Relaxed structures from a DFT study of an O vacancy near the interface of amorphous Al2O3 on amorphous InGaZnO4

They can include metastable forms and reference structures, such as a clean host or a free molecule. Learned potentials proposed many of the starting structures, and made any amorphous part.

A periodic cell (Al52Ga20In20O157Zn20, charge -1, net moment 1 μB), relaxed in r2SCAN:
269
Lattice="11 0 0 0 11 0 0 0 25.6374" pbc="T T T"
O 7.605 9.473 0.157
O 0.258 9.924 0.201
Ga 8.296 3.751 0.306
In 2.561 3.948 0.487
Zn 3.518 0.538 0.619
O 5.681 7.162 0.624
Zn 7.09 0.263 0.784
O 8.965 5.341 1.041
Ga 5.676 5.274 1.08
In 3.557 7.509 1.076
O 1.377 7.739 1.115
In 9.413 9.063 1.069
O 5.837 3.207 1.152
In 10.961 6.136 1.21
O 3.823 5.383 1.283
O 3.321 9.81 1.519
O 3.036 2.178 1.59
O 9.078 2.663 1.586
O 0.39 0.95 1.703
Zn 10.983 2.879 1.651
Zn 1.452 9.663 1.858
O 0.948 4.451 2.153
O 5.808 0.275 2.319
O 8.732 10.655 2.355
O 9.624 7.527 2.52
Ga 5.77 2.105 2.566
O 6.378 5.532 2.837
Zn 8.417 5.811 2.939
Ga 10.319 0.301 3.055
O 4.264 7.697 3.067
Ga 2.803 2.022 3.406
Zn 8.835 2.881 3.51
O 0.338 9.723 3.465
In 4.245 9.874 3.45
O 1.023 6.706 3.642
O 7.143 2.088 3.792
O 4.553 2.675 3.861
Zn 4.968 4.696 3.982
Ga 1.315 4.864 3.967
Ga 10.706 7.964 3.98
O 2.84 0.332 4.059
In 7.338 10.924 4.131
O 9.36 4.568 4.21
O 1.582 2.994 4.326
Zn 2.843 7.119 4.276
In 6.009 7.317 4.302
O 10.073 1.477 4.435
O 5.994 9.381 4.43
O 3.178 5.189 4.551
O 7.92 6.888 4.977
Zn 1.565 10.192 5.025
O 2.929 8.84 5.112
O 8.765 10.054 5.41
Ga 5.662 2.429 5.502
O 6.15 4.224 5.511
Zn 0.107 2.971 5.661
O 10.654 8.13 5.775
O 6.509 0.879 5.908
O 0.832 4.931 5.881
In 8.287 4.977 5.948
O 5.018 6.827 6.122
In 9.746 0.556 6.438
In 2.769 4.104 6.418
O 4.09 2.359 6.585
In 8.637 8.244 6.574
O 0.817 10.774 6.728
Zn 0.267 6.541 6.768
In 3.846 8.31 6.939
O 9.677 2.658 6.981
Zn 2.677 0.953 7.115
O 1.46 2.564 7.178
O 4.095 10.422 7.328
Zn 5.643 5.412 7.362
O 9.382 6.311 7.386
O 1.727 7.69 7.624
In 6.296 10.84 7.665
O 7.392 4.445 7.776
O 7.003 8.84 7.787
Ga 0.792 9.306 7.887
O 8.393 0.432 8.088
O 3.994 4.535 8.069
In 8.053 2.562 8.47
Ga 4.376 2.722 8.549
O 6.037 1.877 8.62
O 10.089 9.05 8.615
In 0.22 3.074 8.803
Zn 8.491 5.532 9.008
O 3.266 1.212 9.139
O 4.165 8.343 9.063
Ga 3.822 10.244 9.234
O 5.935 6.128 9.266
O 1.91 9.791 9.363
O 10.866 1.183 9.645
O 9.394 3.821 9.623
Zn 2.25 7.624 9.589
In 6.295 8.169 9.649
O 5.614 10.424 9.885
In 9.297 10.885 9.92
O 1.724 3.879 9.998
Zn 1.572 0.539 10.136
Ga 9.989 7.887 10.12
O 8.319 7.06 10.246
Ga 4.693 5.28 10.302
O 4.57 3.405 10.39
O 0.505 6.93 10.399
Zn 6.071 1.325 10.55
O 8.026 1.488 10.575
O 3.206 6.402 10.77
Ga 2.903 2.969 11.174
O 9.796 9.366 11.29
In 9.196 2.833 11.633
In 1.275 5.33 11.567
O 2.182 1.381 11.737
O 3.378 9.351 11.842
Zn 7.534 6.239 11.945
O 5.447 5.917 12.007
Ga 4.229 7.502 11.977
O 5.891 8.483 11.989
O 10.956 3.702 12.151
O 5.215 1.234 12.266
Zn 5.046 10.329 12.277
O 8.149 4.5 12.421
O 2.862 4.198 12.528
O 10.141 1.159 12.835
Ga 0.969 1.292 13.094
Ga 9.808 8.891 13.056
O 8.313 7.711 13.228
Ga 2.3 9.13 13.334
Zn 4.38 4.877 13.398
O 0.572 8.257 13.435
O 3.279 7.351 13.528
Ga 5.935 2.027 13.712
O 0.671 5.55 13.681
Ga 6.704 8.438 13.754
O 7.781 2.179 13.863
Al 0.006 3.967 13.888
O 1.507 10.754 13.957
O 5.879 3.837 14.052
Al 7.774 4.037 14.075
O 6.304 10.195 14.076
O 1.005 2.604 14.376
O 9.498 9.921 14.533
Al 0.7 6.95 14.641
In 9.323 1.053 14.798
O 9.506 3.846 14.863
O 7.494 5.55 15.066
O 3.1 9.227 15.139
O 5.77 7.604 15.238
Al 3.672 7.506 15.329
O 5.349 1.436 15.414
O 4.154 5.692 15.357
O 10.236 7.208 15.577
Al 1.928 10.427 15.684
Al 6.239 10.922 15.674
Al 5.852 5.674 15.832
O 2.001 6.767 15.777
O 3.094 3.391 15.879
Al 8.684 6.465 16.046
Al 9.839 8.949 15.956
Al 1.417 2.536 16.127
Al 2.522 5.056 16.123
O 7.887 0.271 16.26
O 2.238 0.996 16.33
Al 4.628 2.747 16.432
O 0.729 4.267 16.431
O 8.238 8.223 16.382
O 0.423 9.663 16.428
O 10.559 1.872 16.503
Al 9.87 3.583 16.691
O 5.765 4.089 16.809
O 5.566 9.756 16.807
Al 6.545 8.211 16.931
O 8.106 2.793 17.244
O 8.954 5.14 17.221
O 3.991 7.679 17.299
O 6.668 6.386 17.381
Al 7.312 4.306 17.632
O 2.72 10.158 17.722
Al 7.96 1.139 17.798
Al 4.205 9.327 17.833
O 4.319 1.895 17.944
O 2.631 5.231 17.892
O 1.57 2.546 18.143
Al 0.965 9.574 18.132
Al 2.656 1.047 18.152
Al 2.768 6.899 18.341
Al 1.146 4.346 18.484
O 10.315 3.502 18.554
O 1.399 7.95 18.603
O 6.542 0.522 18.665
Al 10.912 1.812 18.686
O 6.795 8.501 18.717
O 9.356 0.842 18.845
O 10.257 9.134 18.788
O 0.876 0.21 18.875
O 0.122 5.773 18.885
Al 7.226 6.78 19.148
Al 9.482 5.044 19.235
O 7.487 4.723 19.345
Al 10.706 7.443 19.339
O 8.955 6.826 19.383
Al 5.152 1.491 19.472
O 4.579 9.344 19.619
Al 6.445 9.957 19.78
Al 9.566 10.38 19.811
O 3.331 0.854 19.916
O 3.477 6.775 19.961
O 1.864 4.309 20.296
O 5.957 6.377 20.334
O 5.995 2.785 20.446
O 0.482 1.912 20.554
O 8.048 10.171 20.584
Al 1.119 0.249 20.687
Al 4.859 7.755 20.73
Al 6.157 4.611 20.767
O 5.596 0.331 20.871
O 2.085 9.778 20.922
O 9.804 4.693 20.964
Al 2.962 5.488 21.036
Al 3.823 10.437 20.965
O 0.112 7.49 21.072
O 10.559 10.557 21.272
Al 1.338 3.095 21.441
O 6.21 8.759 21.433
O 4.372 4.547 21.601
Al 6.598 1.646 21.819
Al 0.086 5.771 21.846
Al 1.693 8.175 21.806
O 3.645 8.284 22.003
O 8.261 2.325 22.219
O 1.868 6.308 22.168
Al 7.542 9.588 22.169
O 7.18 4.846 22.285
Al 8.857 4.192 22.381
O 2.685 2.448 22.46
O 0.522 4.033 22.654
O 3.921 10.926 22.755
Al 4.145 3.364 22.909
O 6.987 0.082 23.021
O 9.006 8.982 22.996
Al 10.442 10.075 22.954
O 5.613 2.394 23.113
O 9.779 5.9 23.101
Al 2.47 0.816 23.171
O 0.801 8.955 23.285
O 4.998 6.405 23.538
Al 4.15 7.889 23.631
Al 6.543 5.721 23.702
Al 8.729 1.73 23.835
Al 9.234 7.372 23.817
Al 5.367 10.821 23.794
O 10.085 0.534 24.037
O 9.326 3.522 24.151
O 7.541 7.119 24.203
O 5.373 9.097 24.236
Al 0.1 3.952 24.333
O 4.05 3.472 24.664
O 2.816 8.027 24.733
O 2.096 0.512 24.817
Al 5.713 2.628 25.019
Al 1.049 8.405 25.029
O 6.683 4.562 25.064
O 5.185 0.822 25.232
O 7.535 1.917 25.155
O 0.984 5.164 25.216
O 10.283 7.663 25.197
Al 6.558 8.211 25.219
O 0.555 2.566 25.317
Al 0.453 0.745 25.489

A periodic cell (Al52Ga20In20O157Zn20, charge +2), relaxed in HSE06:
269
Lattice="11 0 0 0 11 0 0 0 25.6374" pbc="T T T"
O 7.642 9.422 0.242
O 0.327 9.872 0.248
Ga 8.337 3.871 0.319
In 2.526 3.907 0.519
O 5.695 7.101 0.673
Zn 3.597 0.458 0.795
Zn 7.344 0.253 0.984
In 9.498 9.056 1.027
O 8.989 5.42 1.075
In 3.567 7.473 1.123
O 1.396 7.688 1.129
O 5.742 3.228 1.177
Ga 5.628 5.234 1.163
In 10.993 6.124 1.18
O 3.778 5.36 1.335
O 3.072 2.162 1.645
O 9.015 2.709 1.556
Zn 10.939 2.858 1.599
O 3.333 9.697 1.586
O 0.405 0.961 1.7
O 5.563 0.321 1.941
Zn 1.463 9.62 1.854
O 0.883 4.432 2.197
O 8.771 10.616 2.44
Ga 5.7 2.043 2.525
O 9.69 7.549 2.532
O 6.378 5.542 2.907
Zn 8.44 5.832 2.94
Ga 10.381 0.322 3.058
O 4.361 7.696 3.12
Ga 2.842 1.976 3.438
In 4.377 9.877 3.412
Zn 8.743 2.835 3.488
O 0.385 9.731 3.497
O 7.093 1.878 3.73
O 1.115 6.685 3.701
O 4.591 2.631 3.903
Zn 4.996 4.668 4.049
Ga 1.332 4.823 3.977
Ga 10.797 7.944 3.961
O 2.953 0.282 4.075
O 9.207 4.524 4.223
Zn 2.933 7.085 4.314
In 6.091 7.386 4.304
O 6.206 9.476 4.264
O 9.989 1.489 4.387
O 1.637 2.937 4.371
In 7.64 10.957 4.446
O 3.19 5.138 4.595
O 7.955 6.953 5.036
Zn 1.661 10.123 4.99
O 3.049 8.803 5.168
Ga 5.676 2.341 5.521
O 6.171 4.135 5.546
Zn 0.043 2.74 5.612
O 0.769 4.791 5.849
O 10.721 8.066 5.755
O 8.927 10.145 5.834
In 8.22 5.02 5.936
O 6.67 0.932 6.094
O 5.127 6.807 6.11
In 2.715 3.935 6.336
O 4.091 2.234 6.562
Zn 0.301 6.441 6.685
In 8.753 8.213 6.679
O 0.989 10.651 6.755
In 3.957 8.247 6.966
Zn 2.739 0.827 7.102
O 9.713 2.456 7.128
In 9.944 0.352 7.171
O 1.442 2.445 7.162
Zn 5.605 5.319 7.367
O 9.415 6.25 7.355
O 4.246 10.329 7.376
O 1.843 7.524 7.585
O 7.434 4.425 7.777
O 7.036 8.797 7.817
Ga 0.921 9.117 7.81
In 6.384 10.819 7.814
O 3.935 4.437 7.962
O 10.19 8.916 8.429
In 8.024 2.555 8.518
Ga 4.332 2.671 8.51
O 8.352 0.366 8.555
O 6.013 1.895 8.665
In 0.222 3.023 8.756
Zn 8.54 5.529 8.986
O 3.281 1.126 9.089
O 4.229 8.262 9.085
O 10.864 0.98 9.321
O 5.898 6.038 9.277
O 1.973 9.67 9.316
Ga 3.874 10.153 9.256
O 9.454 3.84 9.614
Zn 2.245 7.523 9.575
In 6.311 8.076 9.62
Zn 1.585 0.461 9.975
O 1.614 3.882 10.006
Ga 9.976 7.957 10.031
O 5.618 10.412 9.973
O 8.308 7.087 10.19
O 4.465 3.382 10.367
Ga 4.668 5.245 10.356
O 0.441 6.93 10.376
In 9.301 0.255 10.523
Zn 5.968 1.454 10.593
O 7.91 1.814 10.707
O 3.167 6.352 10.792
Ga 2.807 2.985 11.165
O 9.719 9.371 11.246
O 2.072 1.368 11.581
In 1.188 5.329 11.58
In 9.143 3.15 11.658
O 3.412 9.319 11.806
O 5.386 5.887 12.026
Zn 7.475 6.384 11.958
Ga 4.21 7.48 11.978
O 5.916 8.409 11.996
Zn 5.089 10.308 12.196
O 5.178 1.226 12.313
O 10.971 3.645 12.289
O 10.066 1.031 12.479
O 8.089 4.68 12.486
O 2.78 4.158 12.56
Ga 0.876 1.241 12.929
Ga 9.802 8.903 13.027
O 8.297 7.771 13.255
Ga 2.31 9.136 13.284
Zn 4.323 4.838 13.417
O 0.56 8.297 13.364
O 3.245 7.364 13.518
O 0.576 5.615 13.601
Ga 5.928 2.021 13.737
O 7.786 2.22 13.787
Ga 6.678 8.468 13.793
O 1.512 10.764 13.847
O 5.852 3.831 14.074
Al 0.067 3.995 14.07
Al 7.721 4.079 14.097
O 6.301 10.219 14.09
O 0.744 2.34 14.368
O 9.51 10.026 14.454
Al 0.672 7.001 14.579
In 9.347 1.149 14.691
O 9.428 3.832 14.848
O 7.446 5.561 15.118
O 3.06 9.246 15.11
O 5.732 7.609 15.247
Al 3.613 7.519 15.316
O 4.092 5.695 15.366
O 5.371 1.466 15.462
O 10.201 7.298 15.493
Al 1.887 10.464 15.584
O 1.946 6.78 15.739
Al 6.264 10.95 15.69
Al 5.789 5.703 15.845
O 3.062 3.382 15.879
Al 9.793 9.03 15.884
O 0.683 4.259 15.951
Al 8.675 6.535 15.986
Al 1.381 2.508 16.084
Al 2.42 5.047 16.074
O 7.934 0.369 16.188
O 2.235 0.988 16.32
O 8.197 8.286 16.315
O 0.391 9.709 16.331
Al 4.606 2.764 16.466
O 10.528 1.944 16.587
Al 9.851 3.674 16.653
O 5.562 9.781 16.813
O 5.728 4.126 16.853
Al 6.528 8.233 16.923
O 8.133 2.938 17.238
O 9.027 5.268 17.194
O 3.927 7.7 17.262
O 6.665 6.41 17.389
Al 7.325 4.464 17.58
Al 8.04 1.256 17.704
Al 4.173 9.348 17.808
O 2.673 10.148 17.752
O 2.349 5.268 17.856
O 4.312 1.893 18.019
Al 0.892 9.583 18.027
Al 2.618 1.052 18.148
O 1.567 2.609 18.079
Al 2.678 6.93 18.269
O 10.438 3.688 18.503
O 1.247 7.908 18.491
O 6.653 0.592 18.581
Al 10.909 1.879 18.582
O 0.783 0.235 18.73
O 6.799 8.526 18.702
O 10.188 9.199 18.716
O 9.345 1.011 18.847
Al 1.204 4.296 18.811
Al 7.256 6.823 19.148
O 7.516 4.825 19.314
Al 5.436 1.643 19.365
Al 9.451 5.04 19.358
O 9.01 6.84 19.398
Al 10.682 7.544 19.41
O 0.227 5.754 19.637
O 4.567 9.419 19.591
Al 6.45 10.005 19.743
Al 9.588 10.52 19.729
O 3.482 6.805 19.844
O 2.969 0.855 19.974
O 6.142 2.874 20.441
O 2.113 4.12 20.354
O 5.997 6.448 20.35
Al 1.237 0.242 20.48
O 0.562 1.903 20.54
O 8.074 10.236 20.523
O 5.528 0.475 20.743
Al 4.872 7.815 20.668
Al 6.216 4.691 20.793
Al 3.81 10.588 20.916
O 9.665 4.441 21.001
Al 3.019 5.519 20.957
O 2.143 9.772 21.008
O 0.085 7.934 21.093
O 10.638 10.613 21.156
O 6.191 8.877 21.365
Al 1.508 2.941 21.516
O 4.433 4.639 21.567
Al 0.077 5.531 21.655
Al 1.871 8.123 21.818
Al 6.606 1.696 21.872
O 1.759 6.28 21.928
O 3.709 8.044 22.043
Al 7.591 9.607 22.095
Al 10.598 9.233 22.198
O 7.194 4.876 22.326
O 8.242 2.3 22.381
Al 8.801 4.091 22.463
O 2.845 2.375 22.558
O 0.601 3.951 22.617
O 3.978 10.849 22.7
O 9.003 8.791 22.818
O 6.946 0.052 22.945
Al 4.199 3.536 22.919
O 9.858 5.879 22.973
O 5.643 2.548 23.097
O 0.911 8.782 23.269
O 4.977 6.229 23.691
Al 4.2 7.752 23.7
Al 5.411 10.643 23.723
Al 3.244 1.09 23.751
Al 6.569 5.673 23.779
Al 9.258 7.265 23.809
Al 8.706 1.721 24.018
O 9.336 3.574 24.246
Al 0.161 3.947 24.312
O 7.582 7.046 24.275
O 5.446 8.975 24.254
O 10.003 0.718 24.451
O 4.004 3.45 24.671
O 4.785 0.9 24.846
O 2.873 7.98 24.783
O 2.126 0.492 24.88
Al 5.704 2.64 25.021
Al 1.085 8.378 25.024
O 6.723 4.504 25.115
O 7.368 1.791 25.208
O 0.998 5.19 25.201
O 10.296 7.64 25.173
Al 6.621 8.147 25.307
O 0.725 2.643 25.361
Al 0.457 0.74 25.459

A periodic cell (Al52Ga20In20O157Zn20, charge +2), relaxed in HSE06:
269
Lattice="11 0 0 0 11 0 0 0 25.6374" pbc="T T T"
O 7.612 9.408 0.212
O 0.223 9.85 0.202
Ga 8.336 3.64 0.276
In 2.568 3.906 0.475
Zn 3.5 0.511 0.557
O 5.636 7.105 0.575
Zn 7.131 0.214 0.853
O 8.948 5.25 1.026
Ga 5.668 5.237 1.074
In 3.545 7.461 1.062
O 1.375 7.67 1.123
In 9.412 8.985 1.089
O 5.862 3.201 1.189
In 10.947 6.049 1.183
O 3.812 5.341 1.269
O 3.317 9.789 1.496
O 3.006 2.135 1.574
O 9.116 2.603 1.616
Zn 0.026 2.787 1.614
O 0.411 0.847 1.677
Zn 1.454 9.669 1.843
O 0.918 4.397 2.176
O 5.828 0.24 2.358
O 8.741 10.579 2.386
O 9.636 7.446 2.511
Ga 5.798 2.066 2.574
O 6.354 5.552 2.843
Zn 8.396 5.724 2.897
Ga 10.327 0.255 3.042
O 4.271 7.68 3.042
Ga 2.819 1.973 3.395
In 4.252 9.845 3.412
Zn 8.857 2.825 3.524
O 0.337 9.667 3.452
O 1.052 6.656 3.657
O 7.16 2.029 3.807
O 4.568 2.62 3.856
Ga 10.733 7.902 3.945
O 2.84 0.277 4.024
Zn 4.984 4.64 3.977
Ga 1.352 4.82 3.962
O 9.283 4.534 4.234
In 7.333 10.886 4.155
O 1.629 2.955 4.349
Zn 2.867 7.079 4.257
In 5.989 7.304 4.299
O 10.11 1.414 4.438
O 5.984 9.356 4.405
O 3.202 5.147 4.548
O 7.869 6.886 5.008
Zn 1.571 10.138 5.009
O 2.938 8.796 5.099
Ga 5.67 2.386 5.507
O 6.154 4.178 5.507
O 8.745 10.045 5.453
Zn 0.14 2.938 5.684
O 10.62 8.082 5.726
O 6.538 0.856 5.931
O 0.858 4.894 5.874
In 8.237 4.992 5.938
O 5.017 6.819 6.118
In 9.758 0.521 6.446
In 2.786 4.034 6.385
O 4.112 2.311 6.582
In 8.644 8.211 6.554
Zn 0.276 6.525 6.728
O 0.809 10.728 6.704
In 3.842 8.297 6.916
O 9.713 2.581 6.99
Zn 2.715 0.937 7.136
O 1.481 2.536 7.202
O 4.123 10.391 7.287
Zn 5.624 5.398 7.386
O 9.387 6.295 7.357
O 1.721 7.699 7.61
In 6.354 10.807 7.663
O 7.416 4.432 7.765
O 7.054 8.809 7.788
Ga 0.821 9.316 7.919
O 3.99 4.489 8.004
O 8.434 0.412 8.112
In 8.086 2.549 8.464
O 6.083 1.881 8.633
Ga 4.416 2.718 8.56
O 10.129 9.059 8.636
In 0.255 3.022 8.836
Zn 8.538 5.512 8.995
O 4.189 8.326 9.015
O 3.337 1.172 9.133
Ga 3.877 10.223 9.18
O 5.922 6.113 9.283
O 1.969 9.782 9.354
O 10.975 1.108 9.589
O 9.424 3.78 9.603
Zn 2.266 7.608 9.576
In 6.289 8.141 9.623
O 5.697 10.371 9.771
In 9.376 10.907 9.929
O 1.701 3.902 10.011
Ga 9.993 7.899 10.131
Zn 1.675 0.514 10.184
O 8.333 7.055 10.219
O 4.543 3.444 10.374
Ga 4.714 5.302 10.386
O 0.502 6.938 10.399
Zn 6.151 1.226 10.525
O 8.101 1.473 10.573
O 3.228 6.443 10.785
Ga 2.897 3.026 11.186
O 9.769 9.379 11.286
In 1.254 5.354 11.584
In 9.174 2.852 11.684
O 2.198 1.436 11.756
O 3.38 9.381 11.882
O 5.455 5.948 12.046
Zn 7.556 6.279 11.963
Ga 4.229 7.536 12.005
O 5.892 8.504 11.968
O 5.281 1.225 12.217
O 10.933 3.737 12.159
O 8.148 4.534 12.427
Zn 5.003 10.346 12.408
O 2.869 4.268 12.516
O 10.169 1.187 12.844
Ga 0.992 1.318 13.12
Ga 9.809 8.928 13.066
O 8.31 7.765 13.211
O 0.563 8.28 13.444
Ga 2.292 9.139 13.364
Zn 4.368 4.923 13.455
O 3.286 7.377 13.553
Ga 5.969 2.056 13.656
O 0.649 5.581 13.683
O 7.812 2.224 13.797
Ga 6.702 8.46 13.754
Al 10.996 3.995 13.895
O 1.527 10.778 13.969
O 5.878 3.85 14.059
Al 7.773 4.083 14.087
O 6.267 10.204 14.085
O 1.001 2.641 14.386
O 9.509 9.962 14.538
Al 0.685 6.971 14.657
In 9.317 1.09 14.781
O 9.505 3.846 14.883
O 7.512 5.605 15.066
O 3.111 9.253 15.149
O 5.358 1.477 15.339
O 5.79 7.654 15.259
O 4.174 5.751 15.398
Al 3.663 7.543 15.359
O 10.219 7.241 15.585
Al 1.961 10.466 15.697
Al 6.21 10.962 15.671
O 1.993 6.799 15.79
O 3.112 3.462 15.856
Al 5.882 5.763 15.853
Al 9.852 8.981 15.953
Al 1.455 2.587 16.119
Al 8.664 6.522 16.097
O 7.867 0.338 16.215
Al 2.534 5.11 16.164
O 2.285 1.05 16.299
Al 4.69 2.844 16.324
O 8.251 8.297 16.416
O 0.446 9.681 16.42
O 10.579 1.89 16.544
O 0.749 4.29 16.458
Al 9.89 3.62 16.704
O 5.817 4.166 16.779
O 5.556 9.806 16.834
Al 6.555 8.277 16.954
O 8.972 5.174 17.239
O 8.129 2.825 17.279
O 6.724 6.458 17.383
O 3.988 7.715 17.366
Al 7.338 4.343 17.637
O 2.733 10.213 17.699
Al 7.986 1.157 17.769
O 4.424 1.995 17.831
O 2.63 5.269 17.934
Al 4.208 9.367 17.89
Al 2.79 1.13 18.079
Al 0.983 9.573 18.104
O 1.602 2.541 18.151
Al 2.796 6.919 18.43
Al 1.144 4.354 18.493
O 6.584 0.534 18.649
Al 10.911 1.805 18.567
O 10.344 3.522 18.557
O 9.375 0.799 18.809
O 1.473 8.027 18.752
O 6.748 8.538 18.754
O 10.278 9.094 18.764
O 0.879 0.172 18.905
O 0.136 5.796 18.9
Al 9.488 5.071 19.248
Al 7.236 6.818 19.177
O 7.481 4.8 19.342
Al 5.246 1.578 19.36
O 8.973 6.858 19.444
Al 10.74 7.444 19.396
O 4.521 9.421 19.711
O 3.548 0.932 19.77
Al 6.444 9.998 19.798
Al 9.54 10.323 19.761
O 3.473 6.752 20.065
O 1.852 4.295 20.324
O 6.026 2.869 20.386
O 5.956 6.446 20.374
Al 0.938 0.321 20.638
O 0.411 1.94 20.567
O 8.056 10.098 20.587
Al 6.17 4.675 20.768
Al 4.811 7.801 20.807
O 5.729 0.434 20.873
O 9.784 4.66 20.97
Al 3.985 10.715 21.015
Al 2.985 5.419 21.084
O 0.2 7.389 21.134
O 10.556 10.431 21.247
Al 1.352 3.055 21.443
O 6.115 8.851 21.526
O 4.377 4.484 21.643
O 2.179 10.732 21.648
Al 6.613 1.786 21.746
Al 0.079 5.628 21.865
O 3.438 8.365 22.023
Al 1.667 7.865 22.08
O 8.271 2.316 22.188
Al 7.553 9.563 22.184
O 7.179 4.835 22.29
O 1.88 6.106 22.305
O 2.674 2.314 22.442
Al 8.85 4.145 22.405
O 0.49 3.921 22.661
O 4.233 10.998 22.822
Al 4.131 3.265 22.908
Al 10.403 9.943 22.938
O 8.989 8.86 22.978
O 7.209 0.08 23.138
Al 2.653 0.643 23.117
O 5.657 2.384 23.121
O 9.794 5.812 23.13
O 0.758 8.841 23.321
O 5.026 6.545 23.368
Al 4.16 8.005 23.623
Al 6.489 5.713 23.682
Al 8.619 1.535 23.768
Al 9.224 7.272 23.841
Al 5.578 10.861 23.901
O 10.09 0.431 23.969
O 9.303 3.436 24.161
O 7.539 7.05 24.245
Al 0.07 3.834 24.334
O 5.415 9.129 24.294
O 2.066 0.379 24.7
O 4.03 3.405 24.656
O 2.808 8.009 24.726
Al 5.734 2.656 25.039
O 6.603 4.524 25.037
Al 1.03 8.348 25.076
O 7.555 1.884 25.187
O 0.959 5.039 25.232
O 10.267 7.586 25.226
Al 6.566 8.164 25.232
O 5.239 0.843 25.31
O 0.553 2.454 25.301
Al 0.444 0.654 25.428
